Relaxed crystal structures

CsTi9Sn3Bi4 (P-6m2), relaxed in r2SCAN+rVV10:
{"group": "P-6m2", "cell": {"a": 5.818, "c": 14.201}, "sites": [["Cs", "1a", 0, 0, 0], ["Bi", "2h", "1/3", "2/3", 0.1592], ["Bi", "2i", "2/3", "1/3", 0.1589], ["Sn", "2g", 0, 0, 0.3276], ["Ti", "6n", 0.4966, 0.5034, 0.3318], ["Sn", "1d", "1/3", "2/3", 0.5], ["Ti", "3k", 0.8306, 0.1694, 0.5]]}

CsTi3SnBi4 (P6/mmm), relaxed in r2SCAN+rVV10:
{"group": "P6/mmm", "cell": {"a": 5.759, "c": 9.462}, "sites": [["Cs", "1a", 0, 0, 0], ["Ti", "3g", 0.5, 0, 0.5], ["Sn", "1b", 0, 0, 0.5], ["Bi", "4h", "1/3", "2/3", 0.243]]}

CsTi3Bi4 (R-3m), relaxed in r2SCAN+rVV10:
{"group": "R-3m", "cell": {"a": 5.909, "c": 44.968}, "sites": [["Cs", "6c", 0, 0, 0.1396], ["Ti", "18h", 0.4997, 0.5003, 0.0522], ["Bi", "6c", 0, 0, 0.0493], ["Bi", "6c", 0, 0, 0.3333], ["Bi", "6c", 0, 0, 0.4376], ["Bi", "6c", 0, 0, 0.2294]]}

CsTi3Bi3 (C2/m), relaxed in r2SCAN+rVV10:
{"group": "C2/m", "cell": {"a": 10.118, "b": 6.166, "c": 12.666, "beta": 98.71}, "sites": [["Cs", "4i", 0.2255, 0, 0.4071], ["Ti", "4i", 0.3464, 0, 0.912], ["Ti", "8j", 0.079, 0.2498, 0.8988], ["Bi", "4i", 0.1369, 0, 0.7177], ["Bi", "4i", 0.1733, 0, 0.0952], ["Bi", "4i", 0.4577, 0, 0.7126]]}

CsTi3Bi3 (C2/m), no spin, relaxed in r2SCAN+rVV10:
{"group": "C2/m", "cell": {"a": 10.007, "b": 6.162, "c": 12.723, "beta": 98.6}, "sites": [["Cs", "4i", 0.2273, 0, 0.4072], ["Ti", "4i", 0.3471, 0, 0.9095], ["Ti", "8j", 0.0816, 0.2453, 0.8992], ["Bi", "4i", 0.1348, 0, 0.7173], ["Bi", "4i", 0.1736, 0, 0.0955], ["Bi", "4i", 0.4564, 0, 0.7146]]}

Cs2Hf15Al3Bi6 (P-3m1), relaxed in r2SCAN+rVV10:
{"group": "P-3m1", "cell": {"a": 6.155, "c": 20.418}, "sites": [["Al", "1a", 0, 0, 0], ["Hf", "3e", 0.5, 0, 0], ["Al", "2d", "1/3", "2/3", 0.1236], ["Hf", "6i", 0.8362, 0.1638, 0.119], ["Bi", "2d", "1/3", "2/3", 0.7482], ["Hf", "6i", 0.1691, 0.8309, 0.2435], ["Bi", "2c", 0, 0, 0.3672], ["Bi", "2d", "1/3", "2/3", 0.3653], ["Cs", "2d", "1/3", "2/3", 0.5614]]}

CsHf9In2Bi3 (P-3m1), relaxed in r2SCAN+rVV10:
{"group": "P-3m1", "cell": {"a": 6.224, "c": 23.072}, "sites": [["In", "2d", "1/3", "2/3", 0.0546], ["Hf", "6i", 0.8337, 0.1663, 0.0549], ["In", "2c", 0, 0, 0.1664], ["Hf", "6i", 0.499, 0.501, 0.1636], ["Bi", "2d", "1/3", "2/3", 0.7202], ["Hf", "6i", 0.1655, 0.8345, 0.275], ["Bi", "2c", 0, 0, 0.3823], ["Bi", "2d", "1/3", "2/3", 0.3825], ["Cs", "2d", "1/3", "2/3", 0.5557]]}

CsTi9Al2Bi3 (P-3m1), relaxed in r2SCAN+rVV10:
{"group": "P-3m1", "cell": {"a": 5.836, "c": 22.104}, "sites": [["Al", "2d", "1/3", "2/3", 0.0516], ["Ti", "6i", 0.8305, 0.1695, 0.0525], ["Al", "2d", "1/3", "2/3", 0.8442], ["Ti", "6i", 0.1683, 0.8317, 0.1543], ["Bi", "2d", "1/3", "2/3", 0.2678], ["Ti", "6i", 0.829, 0.171, 0.26], ["Bi", "2c", 0, 0, 0.3698], ["Bi", "2d", "1/3", "2/3", 0.6309], ["Cs", "2d", "1/3", "2/3", 0.4475]]}

CsHf12In3Bi3 (P-3m1), relaxed in r2SCAN+rVV10:
{"group": "P-3m1", "cell": {"a": 6.221, "c": 28.134}, "sites": [["In", "2d", "1/3", "2/3", 0.0451], ["Hf", "6i", 0.833, 0.167, 0.0451], ["In", "2c", 0, 0, 0.1349], ["Hf", "6i", 0.5004, 0.4996, 0.1352], ["In", "2d", "1/3", "2/3", 0.7733], ["Hf", "6i", 0.1656, 0.8344, 0.2243], ["Bi", "2d", "1/3", "2/3", 0.3196], ["Hf", "6i", 0.8327, 0.1673, 0.3157], ["Bi", "2c", 0, 0, 0.4048], ["Bi", "2d", "1/3", "2/3", 0.5969], ["Cs", "2d", "1/3", "2/3", 0.4546]]}

CsHf12In3Bi3 (C2/m), relaxed in r2SCAN+rVV10:
{"group": "C2/m", "cell": {"a": 10.763, "b": 6.23, "c": 27.929, "beta": 93.64}, "sites": [["In", "4i", 0.6741, 0, 0.0455], ["Hf", "4i", 0.1746, 0, 0.0456], ["Hf", "8j", 0.424, 0.2497, 0.0455], ["In", "4i", 0.0222, 0, 0.1361], ["Hf", "4i", 0.5217, 0, 0.1365], ["Hf", "8j", 0.2724, 0.2495, 0.1366], ["In", "4i", 0.3706, 0, 0.2289], ["Hf", "4i", 0.8715, 0, 0.2265], ["Hf", "8j", 0.1197, 0.2485, 0.2263], ["Bi", "4i", 0.7189, 0, 0.3225], ["Hf", "4i", 0.2189, 0, 0.3184], ["Hf", "8j", 0.4678, 0.2482, 0.3188], ["Bi", "4i", 0.0663, 0, 0.408], ["Bi", "4i", 0.3993, 0, 0.4072], ["Cs", "4i", 0.7408, 0, 0.457]]}

CsHf12In3Bi3 (Amm2), relaxed in r2SCAN+rVV10:
{"group": "Amm2", "cell": {"a": 4.454, "b": 4.465, "c": 48.521}, "sites": [["Cs", "2b", 0.5, 0, 0.5019], ["Bi", "2a", 0, 0, 0.0472], ["Hf", "2b", 0.5, 0, 0.0903], ["Hf", "2a", 0, 0, 0.5903], ["Hf", "2a", 0, 0, 0.1344], ["Hf", "2b", 0.5, 0, 0.633], ["In", "2b", 0.5, 0, 0.181], ["In", "2a", 0, 0, 0.681], ["Hf", "2a", 0, 0, 0.228], ["Hf", "2b", 0.5, 0, 0.7285], ["Hf", "2b", 0.5, 0, 0.2719], ["Hf", "2a", 0, 0, 0.7718], ["In", "2a", 0, 0, 0.3212], ["Bi", "2b", 0.5, 0, 0.8211], ["Hf", "2b", 0.5, 0, 0.3712], ["Hf", "2a", 0, 0, 0.8704], ["Hf", "2a", 0, 0, 0.414], ["Hf", "2b", 0.5, 0, 0.9136], ["Bi", "2a", 0, 0, 0.9569]]}

CsHf12In3Bi3 (R-3m), relaxed in r2SCAN+rVV10:
{"group": "R-3m", "cell": {"a": 6.221, "c": 84.412}, "sites": [["In", "6c", 0, 0, 0.3484], ["In", "6c", 0, 0, 0.0453], ["In", "6c", 0, 0, 0.2577], ["Hf", "18h", 0.8333, 0.1667, 0.015], ["Hf", "18h", 0.5003, 0.4997, 0.045], ["Hf", "18h", 0.1674, 0.8326, 0.0749], ["Hf", "18h", 0.5012, 0.4988, 0.1056], ["Bi", "6c", 0, 0, 0.1063], ["Bi", "6c", 0, 0, 0.4684], ["Bi", "6c", 0, 0, 0.1988], ["Cs", "6c", 0, 0, 0.1514]]}
